Relaxed crystal structures

Zr2BiSb3 (P21/m), relaxed in r2SCAN:
{"group": "P2_1/m", "cell": {"a": 7.55, "b": 4.069, "c": 9.712, "beta": 89.73}, "sites": [["Zr", "2e", 0.2503, 0.25, 0.3358], ["Zr", "2e", 0.7338, 0.25, 0.1572], ["Bi", "2e", 0.0656, 0.25, 0.6499], ["Sb", "2e", 0.567, 0.25, 0.8545], ["Sb", "2e", 0.1294, 0.25, 0.0459], ["Sb", "2e", 0.6304, 0.25, 0.4551]]}
